Relaxed structures: Ag(001) on ZrO2(001) (baddeleyite structure)

The metal film is strained to fit the substrate, and the learned potential PET-MAD placed it. DFT then relaxed the substrate's upper half and the film's two nearest planes, with the rest of the film rigid.

The substrate's slab alone (64 O and 32 Zr atoms), relaxed in r2SCAN+rVV10:
96
Lattice="10.2613 0 0 0 10.4647 0 0 0 29.3586" pbc="T T F"
O 1.502 1.522 5.5
O 6.633 1.522 5.5
O 1.502 6.755 5.5
O 6.633 6.755 5.5
O 3.831 4.196 5.853
O 8.961 4.196 5.853
O 3.831 9.428 5.853
O 8.961 9.428 5.853
Zr 0.28 0.241 6.417
Zr 5.411 0.241 6.417
Zr 0.28 5.473 6.417
Zr 5.411 5.473 6.417
Zr 2.656 2.785 6.655
Zr 7.787 2.785 6.655
Zr 2.656 8.018 6.655
Zr 7.787 8.018 6.655
O 4.166 1.551 7.164
O 9.296 1.551 7.164
O 4.166 6.784 7.164
O 9.296 6.784 7.164
O 1.073 3.913 7.59
O 6.204 3.913 7.59
O 1.073 9.145 7.59
O 6.204 9.145 7.59
O 1.43 1.223 8.071
O 6.561 1.223 8.071
O 1.43 6.456 8.071
O 6.561 6.456 8.071
O 3.413 3.55 8.598
O 8.543 3.55 8.598
O 3.413 8.783 8.598
O 8.543 8.783 8.598
Zr 5.085 2.394 9.004
Zr 10.216 2.394 9.004
Zr 5.085 7.626 9.004
Zr 10.216 7.626 9.004
Zr 2.214 4.996 9.369
Zr 7.345 4.996 9.369
Zr 2.214 10.229 9.369
Zr 7.345 10.229 9.369
O 3.872 0.945 9.763
O 9.002 0.945 9.763
O 3.872 6.177 9.763
O 9.002 6.177 9.763
O 0.624 3.881 10.402
O 5.754 3.881 10.402
O 0.624 9.114 10.402
O 5.754 9.114 10.402
O 1.077 1.329 10.714
O 6.207 1.329 10.714
O 1.077 6.562 10.714
O 6.207 6.562 10.714
O 3.002 4.274 11.239
O 8.132 4.274 11.239
O 3.002 9.506 11.239
O 8.132 9.506 11.239
Zr 4.639 0.237 11.675
Zr 9.77 0.237 11.675
Zr 4.639 5.469 11.675
Zr 9.77 5.469 11.675
Zr 1.778 2.849 12.033
Zr 6.908 2.849 12.033
Zr 1.778 8.081 12.033
Zr 6.908 8.081 12.033
O 3.437 1.673 12.448
O 8.568 1.673 12.448
O 3.437 6.905 12.448
O 8.568 6.905 12.448
O 0.306 4.016 12.957
O 5.436 4.016 12.957
O 0.306 9.249 12.957
O 5.436 9.249 12.957
O 0.647 1.33 13.477
O 5.777 1.33 13.477
O 0.647 6.562 13.477
O 5.777 6.562 13.477
O 2.706 3.705 13.861
O 7.837 3.705 13.861
O 2.706 8.937 13.861
O 7.837 8.937 13.861
Zr 4.199 2.454 14.391
Zr 9.33 2.454 14.391
Zr 4.199 7.686 14.391
Zr 9.33 7.686 14.391
Zr 1.453 5.005 14.624
Zr 6.584 5.005 14.624
Zr 1.453 10.237 14.624
Zr 6.584 10.237 14.624
O 3.021 1.054 15.202
O 8.152 1.054 15.202
O 3.021 6.287 15.202
O 8.152 6.287 15.202
O 0.226 3.724 15.535
O 5.357 3.724 15.535
O 0.226 8.956 15.535
O 5.357 8.956 15.535

The strained film alone (52 Ag atoms), relaxed in r2SCAN+rVV10:
52
Lattice="10.2613 0 0 0 10.4647 0 0 0 29.3586" pbc="T T F"
Ag 3.726 0.435 17.61
Ag 7.672 1.24 17.61
Ag 1.358 2.045 17.61
Ag 5.304 2.85 17.61
Ag 9.251 3.655 17.61
Ag 2.936 4.46 17.61
Ag 6.883 5.265 17.61
Ag 0.568 6.07 17.61
Ag 4.515 6.875 17.61
Ag 8.462 7.68 17.61
Ag 2.147 8.485 17.61
Ag 6.094 9.29 17.61
Ag 10.04 10.095 17.61
Ag 1.753 0.031 19.651
Ag 5.699 0.836 19.651
Ag 9.646 1.641 19.651
Ag 3.331 2.446 19.651
Ag 7.278 3.251 19.651
Ag 0.963 4.056 19.651
Ag 4.91 4.861 19.651
Ag 8.857 5.666 19.651
Ag 2.542 6.471 19.651
Ag 6.489 7.276 19.651
Ag 0.174 8.081 19.651
Ag 4.121 8.886 19.651
Ag 8.067 9.691 19.651
Ag 3.727 0.434 21.741
Ag 7.673 1.239 21.741
Ag 1.359 2.044 21.741
Ag 5.305 2.849 21.741
Ag 9.252 3.654 21.741
Ag 2.937 4.459 21.741
Ag 6.884 5.264 21.741
Ag 0.569 6.069 21.741
Ag 4.516 6.874 21.741
Ag 8.463 7.679 21.741
Ag 2.148 8.484 21.741
Ag 6.095 9.289 21.741
Ag 10.041 10.094 21.741
Ag 1.753 0.031 23.779
Ag 5.7 0.836 23.779
Ag 9.647 1.641 23.779
Ag 3.332 2.446 23.779
Ag 7.279 3.251 23.779
Ag 0.964 4.056 23.779
Ag 4.911 4.861 23.779
Ag 8.857 5.666 23.779
Ag 2.543 6.471 23.779
Ag 6.489 7.276 23.779
Ag 0.175 8.081 23.779
Ag 4.121 8.886 23.779
Ag 8.068 9.691 23.779
